Relaxed structures from a DFT study of CHC adsorbed on Cu(111)

They can include metastable forms and reference structures, such as a clean host or a free molecule. Learned potentials proposed many of the starting structures, and made any amorphous part.

A slab (C2Cu64H), relaxed in rev-vdW-DF2 with the first 32 atoms held:
67
Lattice="10.2041 0 0 -5.102 8.837 0 0 0 22.5" pbc="T T F"
Cu 1.276 0.736 6
Cu 3.826 0.736 6
Cu 6.378 0.736 6
Cu 8.929 0.736 6
Cu 0 2.946 6
Cu 2.551 2.946 6
Cu 5.102 2.946 6
Cu 7.653 2.946 6
Cu -1.276 5.155 6
Cu 1.275 5.155 6
Cu 3.826 5.155 6
Cu 6.378 5.155 6
Cu -2.551 7.364 6
Cu 0 7.364 6
Cu 2.551 7.364 6
Cu 5.102 7.364 6
Cu 0 0 8.083
Cu 2.551 0 8.083
Cu 5.102 0 8.083
Cu 7.653 0 8.083
Cu -1.276 2.209 8.083
Cu 1.275 2.209 8.083
Cu 3.826 2.209 8.083
Cu 6.378 2.209 8.083
Cu -2.551 4.418 8.083
Cu 0 4.418 8.083
Cu 2.551 4.418 8.083
Cu 5.102 4.418 8.083
Cu -3.827 6.628 8.083
Cu -1.276 6.628 8.083
Cu 1.276 6.628 8.083
Cu 3.826 6.628 8.083
Cu -0.027 1.492 10.136
Cu 2.512 1.489 10.139
Cu 5.059 1.483 10.13
Cu 7.621 1.488 10.147
Cu 6.346 3.695 10.147
Cu -2.577 5.912 10.137
Cu 5.068 5.907 10.148
Cu -1.314 8.114 10.142
Cu -1.305 3.7 10.151
Cu 1.242 3.717 10.172
Cu 3.79 3.713 10.163
Cu -0.011 5.899 10.171
Cu 2.522 5.91 10.17
Cu -3.88 8.109 10.165
Cu 1.255 8.107 10.162
Cu 3.795 8.117 10.153
Cu 1.222 0.75 12.212
Cu 3.772 0.756 12.207
Cu 6.318 0.791 12.193
Cu 8.896 0.796 12.188
Cu 2.502 2.923 12.194
Cu 5.08 2.938 12.194
Cu -0.053 2.964 12.203
Cu 7.616 2.968 12.218
Cu 3.862 5.108 12.243
Cu -1.326 5.173 12.203
Cu 6.372 5.164 12.19
Cu -2.608 7.381 12.212
Cu -0.082 7.409 12.193
Cu 1.203 5.156 12.316
Cu 5.049 7.384 12.257
Cu 2.49 7.495 12.251
C 2.427 5.877 13.569
C 3.531 6.481 13.888
H 4.116 6.802 14.745

A slab (C2Cu64H), relaxed in rev-vdW-DF2 with the first 32 atoms held:
67
Lattice="10.2041 0 0 -5.102 8.837 0 0 0 22.5" pbc="T T F"
Cu 1.276 0.736 6
Cu 3.826 0.736 6
Cu 6.378 0.736 6
Cu 8.929 0.736 6
Cu 0 2.946 6
Cu 2.551 2.946 6
Cu 5.102 2.946 6
Cu 7.653 2.946 6
Cu -1.276 5.155 6
Cu 1.275 5.155 6
Cu 3.826 5.155 6
Cu 6.378 5.155 6
Cu -2.551 7.364 6
Cu 0 7.364 6
Cu 2.551 7.364 6
Cu 5.102 7.364 6
Cu 0 0 8.083
Cu 2.551 0 8.083
Cu 5.102 0 8.083
Cu 7.653 0 8.083
Cu -1.276 2.209 8.083
Cu 1.275 2.209 8.083
Cu 3.826 2.209 8.083
Cu 6.378 2.209 8.083
Cu -2.551 4.418 8.083
Cu 0 4.418 8.083
Cu 2.551 4.418 8.083
Cu 5.102 4.418 8.083
Cu -3.827 6.628 8.083
Cu -1.276 6.628 8.083
Cu 1.276 6.628 8.083
Cu 3.826 6.628 8.083
Cu 7.622 1.49 10.149
Cu 1.237 3.704 10.144
Cu 6.344 3.703 10.146
Cu 5.077 5.911 10.131
Cu -3.856 8.112 10.131
Cu -1.31 8.119 10.146
Cu 1.245 8.119 10.149
Cu 3.804 8.114 10.126
Cu -0.035 1.496 10.156
Cu 2.512 1.506 10.163
Cu 5.067 1.493 10.151
Cu -1.298 3.703 10.171
Cu 3.779 3.7 10.163
Cu -2.555 5.893 10.188
Cu -0.03 5.9 10.171
Cu 2.513 5.91 10.155
Cu 1.24 0.718 12.192
Cu 8.867 0.727 12.19
Cu 3.777 0.773 12.22
Cu 6.326 0.766 12.218
Cu -0.058 2.852 12.233
Cu 5.046 2.971 12.22
Cu 7.572 2.95 12.189
Cu 3.825 5.194 12.192
Cu 6.323 5.179 12.206
Cu 1.327 5.252 12.233
Cu -2.599 7.4 12.206
Cu -0.045 7.432 12.189
Cu 2.529 7.422 12.19
Cu 5.065 7.386 12.205
Cu 2.497 2.977 12.264
Cu -1.364 5.206 12.337
C -0.107 4.48 13.553
C 0.997 3.843 13.831
H 1.564 3.516 14.7

A slab (C2Cu64H), relaxed in rev-vdW-DF2 with the first 32 atoms held:
67
Lattice="10.2041 0 0 -5.102 8.837 0 0 0 22.5" pbc="T T F"
Cu 1.276 0.736 6
Cu 3.826 0.736 6
Cu 6.378 0.736 6
Cu 8.929 0.736 6
Cu 0 2.946 6
Cu 2.551 2.946 6
Cu 5.102 2.946 6
Cu 7.653 2.946 6
Cu -1.276 5.155 6
Cu 1.275 5.155 6
Cu 3.826 5.155 6
Cu 6.378 5.155 6
Cu -2.551 7.364 6
Cu 0 7.364 6
Cu 2.551 7.364 6
Cu 5.102 7.364 6
Cu 0 0 8.083
Cu 2.551 0 8.083
Cu 5.102 0 8.083
Cu 7.653 0 8.083
Cu -1.276 2.209 8.083
Cu 1.275 2.209 8.083
Cu 3.826 2.209 8.083
Cu 6.378 2.209 8.083
Cu -2.551 4.418 8.083
Cu 0 4.418 8.083
Cu 2.551 4.418 8.083
Cu 5.102 4.418 8.083
Cu -3.827 6.628 8.083
Cu -1.276 6.628 8.083
Cu 1.276 6.628 8.083
Cu 3.826 6.628 8.083
Cu 2.522 1.492 10.145
Cu 7.63 1.494 10.149
Cu 3.788 3.7 10.132
Cu -2.58 5.908 10.146
Cu -0.028 5.909 10.147
Cu 2.516 5.905 10.13
Cu 5.06 5.903 10.127
Cu -3.858 8.116 10.147
Cu -0.04 1.491 10.165
Cu 5.089 1.488 10.162
Cu -1.31 3.689 10.172
Cu 1.217 3.689 10.181
Cu 6.356 3.693 10.159
Cu -1.304 8.118 10.152
Cu 1.25 8.132 10.168
Cu 3.791 8.124 10.157
Cu 8.895 0.647 12.234
Cu 1.273 0.738 12.186
Cu 3.8 0.762 12.218
Cu 2.522 2.969 12.2
Cu 5.021 2.982 12.198
Cu 7.522 3.035 12.247
Cu -1.311 5.222 12.191
Cu 1.24 5.19 12.2
Cu 3.778 5.177 12.206
Cu 6.316 5.208 12.193
Cu 2.497 7.348 12.196
Cu -2.582 7.39 12.219
Cu -0.034 7.399 12.219
Cu 5.077 7.355 12.19
Cu 6.344 0.761 12.263
Cu 0.008 3.001 12.315
C -1.228 2.268 13.546
C 7.88 1.66 13.881
H 7.305 1.333 14.742

A slab (C2Cu64H), relaxed in rev-vdW-DF2 with the first 32 atoms held:
67
Lattice="10.2041 0 0 -5.102 8.837 0 0 0 22.5" pbc="T T F"
Cu 1.276 0.736 6
Cu 3.826 0.736 6
Cu 6.378 0.736 6
Cu 8.929 0.736 6
Cu 0 2.946 6
Cu 2.551 2.946 6
Cu 5.102 2.946 6
Cu 7.653 2.946 6
Cu -1.276 5.155 6
Cu 1.275 5.155 6
Cu 3.826 5.155 6
Cu 6.378 5.155 6
Cu -2.551 7.364 6
Cu 0 7.364 6
Cu 2.551 7.364 6
Cu 5.102 7.364 6
Cu 0 0 8.083
Cu 2.551 0 8.083
Cu 5.102 0 8.083
Cu 7.653 0 8.083
Cu -1.276 2.209 8.083
Cu 1.275 2.209 8.083
Cu 3.826 2.209 8.083
Cu 6.378 2.209 8.083
Cu -2.551 4.418 8.083
Cu 0 4.418 8.083
Cu 2.551 4.418 8.083
Cu 5.102 4.418 8.083
Cu -3.827 6.628 8.083
Cu -1.276 6.628 8.083
Cu 1.276 6.628 8.083
Cu 3.826 6.628 8.083
Cu -0.031 1.486 10.147
Cu -1.309 3.698 10.148
Cu 1.25 3.703 10.137
Cu 2.513 5.905 10.142
Cu -3.858 8.116 10.147
Cu -1.302 8.12 10.136
Cu 1.237 8.116 10.139
Cu 3.784 8.111 10.13
Cu 2.522 1.491 10.151
Cu 5.069 1.508 10.173
Cu 7.617 1.504 10.163
Cu 3.816 3.69 10.172
Cu 6.349 3.701 10.17
Cu -2.582 5.908 10.152
Cu -0.053 5.899 10.166
Cu 5.082 5.898 10.162
Cu 6.329 0.714 12.194
Cu 8.907 0.729 12.194
Cu 1.24 0.759 12.218
Cu 3.775 0.755 12.204
Cu 7.69 2.899 12.243
Cu -0.005 2.954 12.19
Cu 2.502 2.965 12.203
Cu 1.219 5.172 12.212
Cu 3.745 5.2 12.194
Cu 6.317 5.287 12.25
Cu -2.583 7.425 12.188
Cu -0.054 7.378 12.212
Cu 2.497 7.384 12.207
Cu 5.043 7.419 12.193
Cu 5.032 2.947 12.317
Cu -1.329 5.175 12.258
C 6.258 3.669 13.569
C 7.362 4.275 13.886
H -2.258 4.596 14.743

A slab (C2Cu64H), relaxed in rev-vdW-DF2 with the first 32 atoms held:
67
Lattice="10.2041 0 0 -5.102 8.837 0 0 0 22.5" pbc="T T F"
Cu 1.276 0.736 6
Cu 3.826 0.736 6
Cu 6.378 0.736 6
Cu 8.929 0.736 6
Cu 0 2.946 6
Cu 2.551 2.946 6
Cu 5.102 2.946 6
Cu 7.653 2.946 6
Cu -1.276 5.155 6
Cu 1.275 5.155 6
Cu 3.826 5.155 6
Cu 6.378 5.155 6
Cu -2.551 7.364 6
Cu 0 7.364 6
Cu 2.551 7.364 6
Cu 5.102 7.364 6
Cu 0 0 8.083
Cu 2.551 0 8.083
Cu 5.102 0 8.083
Cu 7.653 0 8.083
Cu -1.276 2.209 8.083
Cu 1.275 2.209 8.083
Cu 3.826 2.209 8.083
Cu 6.378 2.209 8.083
Cu -2.551 4.418 8.083
Cu 0 4.418 8.083
Cu 2.551 4.418 8.083
Cu 5.102 4.418 8.083
Cu -3.827 6.628 8.083
Cu -1.276 6.628 8.083
Cu 1.276 6.628 8.083
Cu 3.826 6.628 8.083
Cu 7.628 1.492 10.131
Cu -1.305 3.694 10.131
Cu 1.241 3.7 10.146
Cu 3.796 3.7 10.149
Cu 6.355 3.695 10.126
Cu 5.071 5.909 10.149
Cu -1.314 8.123 10.144
Cu 3.793 8.121 10.146
Cu -0.003 1.475 10.188
Cu 2.522 1.482 10.171
Cu 5.065 1.492 10.155
Cu -2.586 5.914 10.155
Cu -0.039 5.924 10.163
Cu 2.516 5.912 10.151
Cu -3.849 8.122 10.171
Cu 1.227 8.118 10.163
Cu 3.879 0.835 12.232
Cu 6.376 0.776 12.191
Cu 8.874 0.76 12.206
Cu -0.048 2.981 12.206
Cu 2.506 3.013 12.189
Cu 5.08 3.004 12.19
Cu 7.616 2.967 12.205
Cu -1.311 5.136 12.191
Cu 6.316 5.145 12.19
Cu 1.225 5.191 12.22
Cu 3.775 5.185 12.218
Cu -2.61 7.269 12.232
Cu 2.494 7.389 12.22
Cu 5.021 7.369 12.189
Cu 1.188 0.787 12.337
Cu -0.055 7.396 12.266
C 2.446 0.06 13.552
C -1.552 8.26 13.828
H -0.983 7.932 14.695
